Relaxed structures from a DFT study of SiH(NMe2)3 adsorbed on bare Co(0001)

They can include metastable forms and reference structures, such as a clean host or a free molecule. Learned potentials proposed many of the starting structures, and made any amorphous part.

A slab (C6Co64H19N3Si, net moment 102.9 μB), relaxed in rev-vdW-DF2 with the first 32 atoms held:
93
Lattice="9.8918 0 0 -4.9459 8.5665 0 0 0 27.1053" pbc="T T F"
Co 0 1.428 5.019
Co 2.473 1.428 5.019
Co 4.946 1.428 5.019
Co 7.419 1.428 5.019
Co -1.237 3.569 5.019
Co 1.237 3.569 5.019
Co 3.709 3.569 5.019
Co 6.182 3.569 5.019
Co -2.473 5.711 5.019
Co 0 5.711 5.019
Co 2.473 5.711 5.019
Co 4.946 5.711 5.019
Co -3.709 7.853 5.019
Co -1.237 7.853 5.019
Co 1.237 7.853 5.019
Co 3.709 7.853 5.019
Co 1.237 0.714 7.028
Co 3.709 0.714 7.028
Co 6.182 0.714 7.028
Co 8.656 0.714 7.028
Co 0 2.855 7.028
Co 2.473 2.855 7.028
Co 4.946 2.855 7.028
Co 7.419 2.855 7.028
Co -1.237 4.997 7.028
Co 1.237 4.997 7.028
Co 3.709 4.997 7.028
Co 6.182 4.997 7.028
Co -2.473 7.139 7.028
Co 0 7.139 7.028
Co 2.473 7.139 7.028
Co 4.946 7.139 7.028
Co 0.012 1.422 9.049
Co 7.42 1.424 9.05
Co -1.232 3.57 9.05
Co 4.95 5.707 9.049
Co 2.479 1.422 9.06
Co 4.948 1.421 9.058
Co 1.248 3.59 9.08
Co 3.715 3.566 9.052
Co 6.185 3.566 9.055
Co -2.469 5.71 9.053
Co 0.026 5.712 9.108
Co 2.454 5.721 9.125
Co -1.217 7.841 9.065
Co 1.253 7.829 9.107
Co 3.7 7.835 9.074
Co -3.701 7.852 9.056
Co 1.238 0.715 11.002
Co 3.709 0.72 11.021
Co 6.175 0.74 10.99
Co 8.673 0.734 10.97
Co -0.007 2.834 10.972
Co 2.493 2.833 10.984
Co 4.949 2.852 10.998
Co 7.412 2.859 10.983
Co -1.265 4.992 10.984
Co 3.734 4.979 10.976
Co 6.182 4.991 10.993
Co -2.484 7.128 11.013
Co 4.981 7.133 10.975
Co 0.015 7.147 11.134
Co 1.213 4.942 11.174
Co 2.533 7.182 11.166
H -1.223 7.801 11.991
Si 0.953 6.65 13.132
N 1.035 4.83 13.34
N 2.648 7.35 13.295
H 6.619 0.69 13.431
H -1.105 4.886 13.422
H 8.401 0.734 13.526
H -0.377 3.253 13.505
H 3.073 4.215 13.523
H 4.078 5.772 13.464
H 3.777 0.088 13.71
C 7.503 0.162 13.826
H 1.871 2.949 13.773
C -0.26 4.304 13.825
H 4.692 7.389 13.805
C 3.819 6.726 13.936
C 2.093 4.014 13.964
N 0.108 7.205 14.565
C -0.849 8.284 14.692
H 7.44 0.15 14.931
H -0.311 4.346 14.93
H 3.654 6.575 15.021
H 2.139 4.166 15.06
H -1.753 7.951 15.24
H 4.528 0.574 15.251
H 1.351 5.986 15.772
C 0.586 6.769 15.866
H 1.034 7.607 16.44
H -0.241 6.362 16.481

A slab (C6Co64H19N3Si, net moment 105.1 μB), relaxed in vdW-DF2 with the first 32 atoms held:
93
Lattice="10.2031 0 0 -5.1016 8.8362 0 0 0 27.9585" pbc="T T F"
Co 0 1.472 5.178
Co 2.55 1.472 5.178
Co 5.102 1.472 5.178
Co 7.652 1.472 5.178
Co -1.276 3.681 5.178
Co 1.276 3.681 5.178
Co 3.826 3.681 5.178
Co 6.377 3.681 5.178
Co -2.55 5.891 5.178
Co 0 5.891 5.178
Co 2.55 5.891 5.178
Co 5.102 5.891 5.178
Co -3.826 8.1 5.178
Co -1.276 8.1 5.178
Co 1.276 8.1 5.178
Co 3.826 8.1 5.178
Co 1.276 0.736 7.249
Co 3.826 0.736 7.249
Co 6.377 0.736 7.249
Co 8.928 0.736 7.249
Co 0 2.945 7.249
Co 2.55 2.945 7.249
Co 5.102 2.945 7.249
Co 7.652 2.945 7.249
Co -1.276 5.155 7.249
Co 1.276 5.155 7.249
Co 3.826 5.155 7.249
Co 6.377 5.155 7.249
Co -2.55 7.363 7.249
Co 0 7.363 7.249
Co 2.55 7.363 7.249
Co 5.102 7.363 7.249
Co 0.017 1.464 9.327
Co 2.561 1.462 9.343
Co 5.103 1.465 9.341
Co 7.658 1.466 9.33
Co -1.267 3.681 9.331
Co 3.835 3.677 9.335
Co 6.384 3.677 9.341
Co -2.545 5.892 9.339
Co 5.11 5.885 9.334
Co -3.811 8.097 9.342
Co 1.291 3.707 9.37
Co 0.034 5.898 9.418
Co 2.532 5.902 9.432
Co -1.244 8.081 9.36
Co 1.29 8.066 9.419
Co 3.814 8.075 9.368
Co 1.274 0.738 11.34
Co 6.373 0.771 11.319
Co 8.951 0.757 11.304
Co -0.004 2.919 11.306
Co 2.577 2.917 11.318
Co 5.107 2.942 11.338
Co 7.65 2.947 11.326
Co -1.308 5.141 11.316
Co 3.859 5.133 11.319
Co 6.379 5.148 11.336
Co 5.144 7.355 11.315
Co 3.832 0.744 11.361
Co -2.557 7.348 11.361
Co 1.253 5.088 11.54
Co 2.615 7.414 11.546
Co 0.032 7.356 11.581
H -1.293 8.088 12.33
Si 0.953 6.842 13.672
N 2.648 7.588 13.827
H 6.775 0.669 13.941
N 1.07 5.01 13.871
H 3.128 4.435 14.041
H -1.077 4.966 13.961
H 4.117 6.041 14.021
H 8.538 0.718 14.074
H -0.291 3.381 14.058
H -1.316 8.715 14.212
C 7.643 0.154 14.354
H 1.97 3.159 14.355
C -0.221 4.428 14.367
H 4.687 7.655 14.392
C 2.171 4.224 14.504
C 3.836 6.975 14.494
N 0.066 7.381 15.103
C -0.956 8.43 15.196
H 7.556 0.15 15.449
H -0.273 4.475 15.462
H 2.239 4.41 15.585
H 3.656 6.806 15.565
H 4.54 0.496 15.691
H -1.816 8.079 15.785
H 1.336 6.248 16.381
C 0.548 6.998 16.441
H -0.268 6.581 17.047
H 0.952 7.864 16.988
